Relaxed structures from a DFT study of the aqueous equilibrium [Ce(HO2)2(H2O)5]²⁺ + HO2⁻ ⇌ [Ce(HO2)3(H2O)4]⁺ + H2O; ligand, in any protonation state: peroxide

They can include metastable forms and fragments. Learned potentials proposed many of the starting structures.

A dissolved species (1 Ce, 9 H and 9 O atoms, charge +1, singlet), relaxed in B3LYP-D4 in a continuum of water:
19
pbc="F F F"
Ce 0.118 0.225 -0.714
O -0.672 -0.82 -2.501
O -1.943 -0.561 -1.862
O 0.316 2.692 -0.405
O -0.494 2.206 -1.498
O 2.125 0.389 -1.64
O 2.251 -0.988 -1.219
O -1.68 0.674 1.034
O -0.291 -2.036 0.393
O 1.456 0.405 1.447
H -2.211 -1.43 -1.502
H -0.334 2.985 0.263
H 2.823 -0.944 -0.428
H -2.526 0.211 0.918
H -1.417 0.513 1.955
H -0.675 -1.994 1.284
H 0.477 -2.624 0.467
H 1.494 1.29 1.846
H 1.182 -0.192 2.162

A dissolved species (1 Ce, 11 H and 10 O atoms, charge +1, singlet), relaxed in B3LYP-D4 in a continuum of water:
22
pbc="F F F"
Ce 0.052 0.021 -0.192
O -0.836 -1.84 0.636
O -2.075 -1.095 0.587
O 1.722 -1.645 -1.138
O 1.859 -0.242 -1.454
O -1.309 1.175 -1.533
O -1.429 2.043 -0.387
O -0.679 -1.4 -2.346
O -0.384 0.843 2.215
O 1.921 -0.59 1.519
O 1.484 2.138 -0.015
H -1.401 -2.027 -2.178
H -0.436 1.81 2.283
H 2.395 2.004 0.29
H 2.298 -1.476 1.406
H -2.545 -1.466 -0.185
H -2.305 1.824 -0.014
H 1.125 2.851 0.537
H -0.957 -0.885 -3.119
H 1.182 -1.991 -1.881
H -1.236 0.52 2.552
H 1.553 -0.572 2.417

A dissolved species (1 Ce, 7 H and 8 O atoms, charge +1, singlet), relaxed in B3LYP-D4 in a continuum of water:
16
pbc="F F F"
Ce -0.305 0.104 -0.591
O -0.077 -2.389 -0.339
O -0.178 -1.811 -1.656
O -0.009 2.576 -0.303
O 0.223 1.982 -1.595
O -2.404 0.563 -1.091
O -2.693 -0.536 -0.197
O 2.193 -0.091 -0.281
O -0.446 0.252 1.889
H 0.869 -2.624 -0.257
H 0.888 2.771 0.036
H -3.027 -0.102 0.612
H 2.508 -0.917 0.122
H 2.738 0.037 -1.075
H 0.236 0.77 2.347
H -0.517 -0.585 2.378

A dissolved species (1 Ce, 9 H and 9 O atoms, charge +1, singlet), relaxed in B3LYP-D4 in a continuum of water:
19
pbc="F F F"
Ce 0.609 -0.134 -0.363
O 2.282 -1.404 0.339
O 2.244 -0.527 1.488
O -0.102 -2.138 -1.67
O 0.715 -1.147 -2.334
O 2.105 1.382 -0.981
O 0.968 1.972 -1.651
O -1.736 0.487 -1.143
O -0.107 1.6 1.338
O -0.751 -1.483 1.313
H 1.819 -1.066 2.184
H -0.999 -1.989 -2.03
H 0.729 2.735 -1.089
H -2.45 0.278 -0.518
H -1.865 1.42 -1.381
H 0.241 1.499 2.239
H -1.066 1.709 1.437
H -1.363 -0.979 1.874
H -1.272 -2.216 0.948

A dissolved species (1 Ce, 9 H and 9 O atoms, charge +1, singlet), relaxed in B3LYP-D4 in a continuum of water:
19
pbc="F F F"
Ce 0.292 0.69 -0.676
O -2.158 0.948 -0.985
O -1.431 0.161 -1.962
O 0.996 2.623 -1.28
O 1.702 1.604 -2.01
O -0.939 -1.351 0.706
O -2.365 -1.197 0.733
O -0.357 1.943 1.446
O 1.989 -0.093 1.024
O 1.311 -1.296 -1.883
H -2.557 0.262 -0.395
H -0.708 -1.406 1.653
H -2.674 -2.047 0.367
H 0.373 2.156 2.049
H -1.038 1.527 2
H 1.703 -0.161 1.95
H 2.455 -0.922 0.83
H 2.265 -1.266 -2.061
H 1.142 -2.175 -1.507

A dissolved species (1 Ce, 13 H and 11 O atoms, charge +1, singlet), relaxed in B3LYP-D4 in a continuum of water:
25
pbc="F F F"
Ce -0.145 0.406 -0.025
O -1.454 2.182 -0.267
O -2.515 1.365 0.268
O -0.305 0.811 2.148
O 0.254 -0.118 3.084
O 1.801 -0.359 0.946
O 2.414 -1.62 0.63
O 0.722 -1.588 -1.394
O 0.765 1.193 -2.295
O -1.197 -1.645 1.069
O -1.872 -0.433 -1.779
O 1.346 2.514 0.101
H -2.768 -0.143 -1.544
H 0.362 0.74 -3.053
H 2.29 2.292 0.043
H -0.896 -1.639 1.996
H 1.445 -1.903 -0.801
H 2.117 -2.204 1.352
H -2.608 1.673 1.19
H 1.069 -0.397 2.591
H 0.124 -2.345 -1.501
H -1.951 -1.382 -1.96
H 0.643 2.141 -2.463
H -0.887 -2.488 0.701
H 1.244 2.948 0.964

A dissolved species (1 Ce, 11 H and 10 O atoms, charge +1, singlet), relaxed in B3LYP-D4 in a continuum of water:
22
pbc="F F F"
Ce -0.825 0.023 -0.211
O 0.032 1.787 1.612
O 1.271 1.451 2.259
O 0.41 2.992 -0.687
O 0.121 1.729 -1.317
O -2.868 0.27 -0.827
O -2.633 1.002 0.385
O -0.683 -0.727 -2.666
O -0.734 -0.985 2.14
O 1.75 -0.407 0.267
O -0.948 -2.534 -0.338
H 0.285 2.487 0.95
H 1.656 0.777 1.646
H 1.346 3.141 -0.918
H -0.829 -0.007 -3.302
H 0.171 -1.117 -2.913
H -0.576 -1.938 2.227
H -0.085 -0.56 2.726
H 2.008 -1.3 0.549
H 2.372 -0.159 -0.436
H -0.231 -3.028 0.091
H -1.011 -2.897 -1.237

A dissolved species (1 Ce, 9 H and 9 O atoms, charge +1, singlet), relaxed in B3LYP-D4 in a continuum of water:
19
pbc="F F F"
Ce 0.439 0.802 0.092
O 1.716 1.174 -1.684
O 2.131 -0.186 -1.427
O 0.102 2.897 -0.544
O -0.896 2.853 0.501
O -1.017 -0.561 -1.669
O -0.608 -1.925 -1.856
O 1.886 1.088 1.594
O -1.561 0.109 1.511
O 0.611 -1.766 0.613
H 1.677 -0.715 -2.113
H -1.747 2.812 0.022
H -1.947 -0.637 -1.38
H -0.184 -2.131 -0.986
H 1.949 0.527 2.385
H -2.351 0.669 1.456
H -1.879 -0.805 1.421
H 0.165 -2.084 1.415
H 1.514 -2.123 0.651

A dissolved species (1 Ce, 11 H and 10 O atoms, charge +1, singlet), relaxed in B3LYP-D4 in a continuum of water:
22
pbc="F F F"
Ce -0.228 -0.119 -0.042
O -1.55 0.293 1.698
O -1.296 -1.078 2.076
O -1.841 1.469 -1.21
O -0.787 0.838 -1.969
O 0.538 -1.988 -1.586
O 0.762 -2.107 -0.165
O 1.531 -0.202 1.858
O -2.305 -1.478 -0.707
O 0.42 2.275 0.692
O 2.035 0.495 -1.144
H -0.622 -1.007 2.78
H -2.637 0.95 -1.437
H 1.404 -1.702 -1.937
H 1.877 0.68 2.072
H 2.31 -0.751 1.678
H -2.133 -2.086 -1.444
H -2.639 -2.037 0.012
H -0.322 2.769 1.074
H 0.746 2.826 -0.038
H 1.991 1.257 -1.744
H 2.745 0.701 -0.515

A dissolved species (1 Ce, 9 H and 9 O atoms, charge +1, singlet), relaxed in B3LYP-D4 in a continuum of water:
19
pbc="F F F"
Ce 0.562 0.242 0.067
O 2.111 -0.182 1.599
O 0.957 -0.442 2.43
O 2.235 -0.698 -1.53
O 2.266 0.723 -1.27
O 0.375 2.455 1.207
O 0.05 2.389 -0.201
O -1.758 0.161 1.103
O -0.107 -2.174 -0.23
O -0.866 0.272 -2.058
H -1.059 -2.365 -0.233
H -1.371 1.084 -2.224
H -1.904 -0.53 1.77
H -0.494 2.511 1.65
H -1.507 -0.454 -2.137
H 0.258 -2.641 -0.999
H 1.844 -0.768 -2.423
H 0.897 0.343 3.009
H -2.49 0.074 0.471

A dissolved species (1 Ce, 7 H and 8 O atoms, charge +1, singlet), relaxed in B3LYP-D4 in a continuum of water:
16
pbc="F F F"
Ce 0.672 -0.457 0.013
O 1.906 -1.16 1.698
O 0.629 -1.533 2.265
O 1.734 1.811 0.082
O 2.333 0.774 -0.719
O -1.117 -2.135 -0.519
O 0.231 -2.361 -0.981
O -1.13 0.825 1.156
O -0.445 0.597 -2.024
H -1.859 0.299 1.525
H -0.163 1.501 -2.239
H -1.415 0.632 -1.98
H -1.549 1.539 0.649
H 0.474 -0.868 2.964
H 1.301 2.399 -0.568
H -1.602 -1.862 -1.323

A dissolved species (1 Ce, 11 H and 10 O atoms, charge +1, singlet), relaxed in B3LYP-D4 in a continuum of water:
22
pbc="F F F"
Ce -0.223 -0.11 -0.048
O -1.445 0.241 1.777
O -1.186 -1.146 2.084
O -1.899 1.493 -1.11
O -0.86 0.902 -1.923
O 0.493 -1.93 -1.671
O 0.765 -2.09 -0.262
O 1.609 -0.251 1.785
O -2.316 -1.459 -0.665
O 0.425 2.278 0.706
O 2.001 0.531 -1.217
H -0.464 -1.11 2.742
H -2.693 0.967 -1.327
H 1.346 -1.63 -2.042
H 2.372 -0.807 1.561
H 1.978 0.613 2.028
H -2.165 -2.06 -1.413
H -2.626 -2.026 0.06
H -0.2 2.639 1.355
H 0.428 2.916 -0.026
H 1.929 1.314 -1.786
H 2.731 0.723 -0.606

A dissolved species with 12 outer waters (1 Ce, 35 H and 22 O atoms, charge +1, singlet), relaxed in B3LYP-D4 in a continuum of water:
58
pbc="F F F"
Ce -0.329 0.219 -0.727
O -1.922 0.174 0.843
O -1.478 -1.188 0.998
O -1.785 2.095 -1.521
O -0.881 1.511 -2.479
O 0.506 -1.243 -2.617
O 0.456 -1.833 -1.303
O 1.624 -0.342 0.951
O -2.322 -0.978 -1.865
O 0.19 2.221 0.878
O 1.906 1.405 -1.465
H -0.948 -1.159 1.86
H -2.721 1.882 -1.854
H 1.492 -1.083 -2.768
H 2.148 -1.132 0.681
H 2.261 0.392 1.087
H -2.191 -1.953 -1.831
H -3.153 -0.809 -1.374
H -0.205 2.123 1.782
H -0.124 3.079 0.506
H 1.69 2.214 -1.994
H 2.432 1.722 -0.699
O -0.715 1.753 3.41
H -0.173 2.206 4.073
H -0.455 0.805 3.471
O 3.042 -0.613 -2.869
H 3.593 -1.158 -2.285
H 2.823 0.195 -2.343
O -4.236 1.623 -2.262
H -4.765 2.431 -2.176
H -4.514 1.041 -1.516
O -0.616 4.4 -0.587
H -1.242 3.77 -1.007
H -1.157 5.134 -0.259
O 2.881 2.085 1.012
H 3.474 2.675 1.5
H 1.956 2.398 1.157
O 0.837 -3.248 4.169
H 1.596 -3.171 4.766
H 1.184 -3.709 3.364
O 2.624 -2.694 0.001
H 3.454 -2.806 -0.485
H 1.925 -2.501 -0.675
O 0.922 3.511 -2.909
H 0.635 4.125 -2.208
H 0.183 2.856 -2.935
O 1.622 -4.471 1.855
H 2.229 -5.22 1.952
H 2.043 -3.881 1.185
O -1.524 -3.633 -1.715
H -0.703 -3.13 -1.491
H -1.799 -4.049 -0.884
O 0.057 -0.883 3.087
H 0.329 -1.714 3.555
H 0.782 -0.692 2.443
O -4.387 -0.102 -0.178
H -4.983 -0.672 0.329
H -3.568 0.026 0.368

A dissolved species with 12 outer waters (1 Ce, 35 H and 22 O atoms, charge +1, singlet), relaxed in B3LYP-D4 in a continuum of water:
58
pbc="F F F"
Ce -0.327 -0.563 -0.105
O -1.943 -0.75 1.508
O -1.291 -2.013 1.765
O -2.079 1.036 -1.068
O -1.156 0.362 -1.94
O 0.573 -1.926 -1.982
O 1.087 -2.245 -0.677
O 1.505 -0.76 1.77
O -2.006 -2.336 -1.008
O -0.144 1.692 1.268
O 1.585 0.76 -0.914
H -0.828 -1.862 2.645
H -2.988 0.638 -1.292
H 1.311 -1.452 -2.486
H 2.262 -1.308 1.455
H 1.904 0.115 1.981
H -1.605 -3.215 -0.814
H -2.859 -2.314 -0.528
H -0.683 1.637 2.091
H -0.495 2.448 0.744
H 1.483 1.668 -1.288
H 2.492 0.719 -0.534
O 2.419 1.832 2.171
H 2.467 2.166 3.079
H 1.496 2.002 1.858
O 4.074 0.766 0.255
H 4.741 1.346 -0.142
H 3.698 1.256 1.019
O 0.039 -1.408 3.991
H 0.754 -1.17 3.357
H -0.411 -0.558 4.167
O -4.447 0.084 -1.562
H -4.476 -0.428 -2.385
H -4.538 -0.582 -0.836
O 1.223 3.248 -1.988
H 1.885 3.934 -1.818
H 0.408 3.52 -1.503
O 3.6 -1.999 0.423
H 2.869 -2.124 -0.22
H 3.92 -1.086 0.263
O 0.432 1.408 -3.962
H 0.821 2.164 -3.477
H -0.245 1.082 -3.326
O -1.086 3.517 -0.567
H -1.675 4.276 -0.439
H -1.647 2.776 -0.89
O 2.205 -0.679 -3.625
H 3.01 -0.319 -3.221
H 1.628 0.112 -3.791
O -4.257 -1.636 0.512
H -3.509 -1.258 1.045
H -4.866 -2.064 1.131
O -0.407 -4.536 -0.468
H 0.261 -3.81 -0.435
H -0.494 -4.838 0.449
O -1.523 0.969 3.531
H -1.873 0.308 2.881
H -2.296 1.396 3.928
